Relaxed structures: Fm-3m Co(100) on Pm-3m HfIr3(100)

5 cells of Co(100) on 2 of HfIr3(100), with [031] along [011]; the film is strained by +0.3% and +0.3% in the plane and −0.3% along its normal. The learned potential PET-MAD placed the film on the substrate, for up to three pairs of terminations. DFT then relaxed up to 6 Å on each side of the interface, with the rest of the substrate held and the rest of the film rigid, and the same atoms of each slab alone.

The interface (Co35Hf6Ir18), relaxed in r2SCAN+rVV10:
59
Lattice="3.926 3.926 0 -3.926 3.926 0 0 0 35.84" pbc="T T F"
Ir 0.002 1.965 6.742
Ir -1.959 3.92 6.742
Ir 1.967 3.92 6.742
Ir 0.002 5.891 6.742
Hf 0.002 0.002 8.632
Ir -1.962 1.962 8.59
Hf 0.002 3.928 8.632
Ir -1.962 5.888 8.59
Ir 0.003 1.962 10.577
Ir -1.962 3.924 10.577
Ir 1.964 3.924 10.577
Ir 0.003 5.888 10.577
Hf -3.92 3.922 12.532
Hf 0 3.922 12.532
Ir -1.96 5.886 12.526
Ir 1.966 5.884 12.527
Ir -0.009 1.958 14.514
Ir -1.961 3.904 14.513
Ir 1.968 3.931 14.509
Ir 0.018 5.88 14.51
Hf 0.035 3.917 16.405
Hf 3.896 3.919 16.403
Ir -1.952 5.857 16.379
Ir -1.967 1.988 16.57
Co -2.65 3.662 18.634
Co 0.307 5.341 18.613
Co 1.899 2.092 18.712
Co -0.442 2.721 18.674
Co 2.578 4.409 18.652
Co 0.345 1.248 20.392
Co -2.027 2.065 20.401
Co 1.092 3.643 20.392
Co -1.2 4.429 20.39
Co -0.441 6.807 20.387
Co 1.909 2.069 22.114
Co -0.443 2.849 22.117
Co -2.798 3.641 22.12
Co 2.695 4.417 22.118
Co 0.333 5.21 22.122
Co 0.339 1.282 23.861
Co -2.016 2.067 23.861
Co 1.124 3.637 23.861
Co -1.231 4.423 23.861
Co -0.446 6.778 23.861
Co 1.91 2.067 25.607
Co -0.446 2.852 25.607
Co -2.801 3.637 25.607
Co 2.695 4.423 25.607
Co 0.339 5.208 25.607
Co 0.339 1.282 27.353
Co -2.016 2.067 27.353
Co 1.124 3.637 27.353
Co -1.231 4.423 27.353
Co -0.446 6.778 27.353
Co 1.91 2.067 29.099
Co -0.446 2.852 29.099
Co -2.801 3.637 29.099
Co 2.695 4.423 29.099
Co 0.339 5.208 29.099

The strained slab of Fm-3m Co(100) alone (Co35), relaxed in r2SCAN+rVV10:
35
Lattice="3.926 3.926 0 -3.926 3.926 0 0 0 24" pbc="T T F"
Co 1.912 2.063 6.814
Co -0.443 2.849 6.814
Co -2.799 3.634 6.814
Co 2.697 4.419 6.814
Co 0.342 5.204 6.814
Co 0.342 1.278 8.507
Co -2.014 2.063 8.507
Co 1.127 3.634 8.507
Co -1.229 4.419 8.507
Co -0.443 6.775 8.507
Co 1.912 2.063 10.261
Co -0.443 2.849 10.261
Co -2.799 3.634 10.261
Co 2.697 4.419 10.261
Co 0.342 5.204 10.261
Co 0.342 1.278 12
Co -2.014 2.063 12
Co 1.127 3.634 12
Co -1.229 4.419 12
Co -0.443 6.775 12
Co 1.912 2.063 13.746
Co -0.443 2.849 13.746
Co -2.799 3.634 13.746
Co 2.697 4.419 13.746
Co 0.342 5.204 13.746
Co 0.342 1.278 15.492
Co -2.014 2.063 15.492
Co 1.127 3.634 15.492
Co -1.229 4.419 15.492
Co -0.443 6.775 15.492
Co 1.912 2.063 17.238
Co -0.443 2.849 17.238
Co -2.799 3.634 17.238
Co 2.697 4.419 17.238
Co 0.342 5.204 17.238

The interface (Co35Hf6Ir18), relaxed in r2SCAN+rVV10:
59
Lattice="3.926 3.926 0 -3.926 3.926 0 0 0 35.84" pbc="T T F"
Hf -3.925 3.925 6.747
Hf 0.001 3.925 6.747
Ir -1.96 5.885 6.755
Ir 1.966 5.885 6.755
Ir 0.003 1.96 8.664
Ir -1.961 3.926 8.665
Ir 1.965 3.926 8.665
Ir 0.003 5.886 8.664
Ir 1.962 1.963 10.634
Ir 1.962 5.889 10.634
Hf -0.003 3.927 10.676
Hf 3.923 3.927 10.676
Ir -0.001 1.963 12.61
Ir -1.965 3.926 12.609
Ir 1.961 3.926 12.616
Ir -0.001 5.889 12.618
Ir -1.961 1.982 14.619
Hf 0.017 3.916 14.56
Hf 3.905 3.936 14.56
Ir -1.968 5.87 14.619
Ir -1.966 3.926 16.503
Ir 1.961 3.926 16.486
Ir -0.002 5.889 16.492
Ir -0.003 1.963 16.621
Co 1.623 2.659 18.567
Co -0.724 3.559 18.603
Co -3.211 4.295 18.602
Co 2.293 5.196 18.566
Co -0.005 5.89 18.834
Co -0.005 1.964 20.34
Co -2.336 2.771 20.375
Co 3.113 3.567 20.361
Co 0.804 4.287 20.361
Co -1.599 5.083 20.375
Co 1.568 2.74 22.1
Co -0.78 3.538 22.102
Co -3.155 4.317 22.102
Co 2.348 5.114 22.1
Co -0.005 5.89 22.081
Co -0.005 1.964 23.836
Co -2.36 2.749 23.836
Co 3.136 3.535 23.836
Co 0.78 4.32 23.836
Co -1.575 5.105 23.836
Co 1.566 2.749 25.582
Co -0.79 3.535 25.582
Co -3.146 4.32 25.582
Co 2.351 5.105 25.582
Co -0.005 5.89 25.582
Co -0.005 1.964 27.328
Co -2.36 2.749 27.328
Co 3.136 3.535 27.328
Co 0.78 4.32 27.328
Co -1.575 5.105 27.328
Co 1.566 2.749 29.075
Co -0.79 3.535 29.075
Co -3.146 4.32 29.075
Co 2.351 5.105 29.075
Co -0.005 5.89 29.075
